Relaxed structures: GaSb/In0.25Al0.4375Ga0.3125As0.5625Sb0.4375 on GaSb(001)

Each layer is strained to the substrate's lattice, and an alloy is one quasirandom cell.

Bulk In0.25Al0.4375Ga0.3125As0.5625Sb0.4375, strained in its (001) plane (7 Al, 9 As, 5 Ga, 4 In and 7 Sb atoms), relaxed in r2SCAN+rVV10:
32
Lattice="8.6394 0 0 0 8.6394 0 0 0 11.6485" pbc="T T T"
Al 0.025 0.133 0.595
Al 4.314 0.148 0.604
Al 4.418 4.167 0.711
In 8.554 4.211 0.73
Sb 6.473 0.134 2.115
Sb 2.192 0.054 2.198
As 6.359 4.159 2.196
Sb 2.271 4.286 2.269
In 6.339 6.387 3.592
Al 6.432 2.249 3.734
Ga 2.317 6.499 3.718
Ga 2.203 2.16 3.814
As 8.607 2.206 4.991
Sb 0.063 6.456 5.066
As 4.347 2.176 5.176
As 4.274 6.46 5.26
Al 4.406 0.034 6.508
In 8.525 0.128 6.576
Ga 4.312 4.27 6.616
In 0.005 4.207 6.68
As 6.338 0.049 8.05
Sb 2.253 0.032 8.052
As 2.267 4.259 8.076
As 6.366 4.277 8.066
Al 6.421 6.487 9.276
Al 6.422 2.157 9.444
Ga 2.212 6.366 9.399
Ga 2.222 2.24 9.525
As 8.627 2.117 10.746
Sb 8.612 6.525 10.787
As 4.343 2.194 10.87
Sb 4.351 6.446 10.934

A superlattice of the two layers (11 Al, 13 As, 31 Ga, 6 In and 35 Sb atoms), relaxed in r2SCAN:
96
Lattice="8.6394 0 0 0 8.6394 0 0 0 35.8114" pbc="T T T"
Ga 4.312 0.02 0.738
Ga 4.289 4.31 0.729
Ga 8.629 0.117 0.776
Ga 0.013 4.218 0.805
Sb 2.161 0.038 2.282
Sb 6.462 0.02 2.28
Sb 2.17 4.291 2.31
Sb 6.455 4.314 2.267
Ga 2.182 2.156 3.848
Ga 6.45 2.17 3.812
Ga 2.153 6.491 3.781
Ga 6.476 6.482 3.786
Sb 8.628 2.161 5.323
Sb 4.314 6.484 5.317
Sb 8.635 6.482 5.316
Sb 4.325 2.159 5.371
Ga 8.635 0.001 6.849
Ga 8.636 4.322 6.845
Ga 4.32 4.332 6.863
Ga 4.322 8.629 6.867
Sb 2.153 4.322 8.375
Sb 6.484 4.323 8.382
Sb 2.154 8.637 8.38
Sb 6.483 8.635 8.386
Ga 2.158 2.162 9.903
Ga 6.484 2.16 9.908
Ga 2.156 6.476 9.902
Ga 6.486 6.478 9.908
Sb 0.004 2.156 11.44
Sb 4.318 2.164 11.429
Sb 0.003 6.48 11.43
Sb 4.32 6.472 11.421
Ga 4.314 8.634 12.938
Ga 4.327 4.322 12.962
Ga 8.637 4.325 12.955
Ga 0.01 8.63 12.965
Sb 2.157 4.329 14.475
Sb 6.489 4.323 14.493
Sb 2.176 8.62 14.49
Sb 6.47 8.632 14.459
Ga 6.491 2.141 15.99
Ga 2.167 2.165 15.977
Ga 2.18 6.461 16.04
Ga 6.47 6.495 16.011
Sb 0.019 2.092 17.504
Sb 4.321 2.172 17.496
Sb 8.633 6.536 17.532
Sb 4.34 6.45 17.584
Al 4.315 0.032 19.041
Al 0.033 0.005 19.129
Al 4.407 4.266 19.125
In 8.579 4.302 19.203
Sb 6.453 0.103 20.58
As 6.352 4.19 20.619
Sb 2.22 0.008 20.676
Sb 2.293 4.318 20.731
In 6.331 6.377 22.078
Ga 2.218 2.16 22.24
Al 6.427 2.26 22.151
Ga 2.339 6.491 22.225
As 8.608 2.211 23.412
Sb 0.066 6.455 23.533
As 4.356 2.18 23.613
As 4.286 6.458 23.754
Al 4.412 0.046 24.963
In 8.527 0.141 25.021
In 0.005 4.199 25.128
Ga 4.317 4.262 25.075
Sb 2.257 0.038 26.501
As 6.341 0.055 26.498
As 2.27 4.253 26.522
As 6.367 4.271 26.516
Al 6.417 6.487 27.716
Ga 2.22 6.362 27.844
Al 6.419 2.159 27.892
Ga 2.227 2.243 27.975
As 8.622 2.124 29.17
Sb 8.61 6.523 29.212
As 4.348 2.201 29.324
Sb 4.357 6.444 29.39
Al 0.021 0.138 30.647
Al 4.311 0.154 30.702
Al 4.426 4.164 30.828
In 8.538 4.21 30.803
Sb 6.492 0.147 32.181
Sb 2.162 0.064 32.257
As 6.376 4.157 32.318
Sb 2.245 4.279 32.342
In 6.371 6.419 33.669
Al 6.459 2.223 33.842
Ga 2.263 6.506 33.755
Ga 2.162 2.156 33.889
As 4.321 2.159 35.199
As 8.621 2.181 35.183
Sb 0.067 6.475 35.21
As 4.24 6.492 35.231
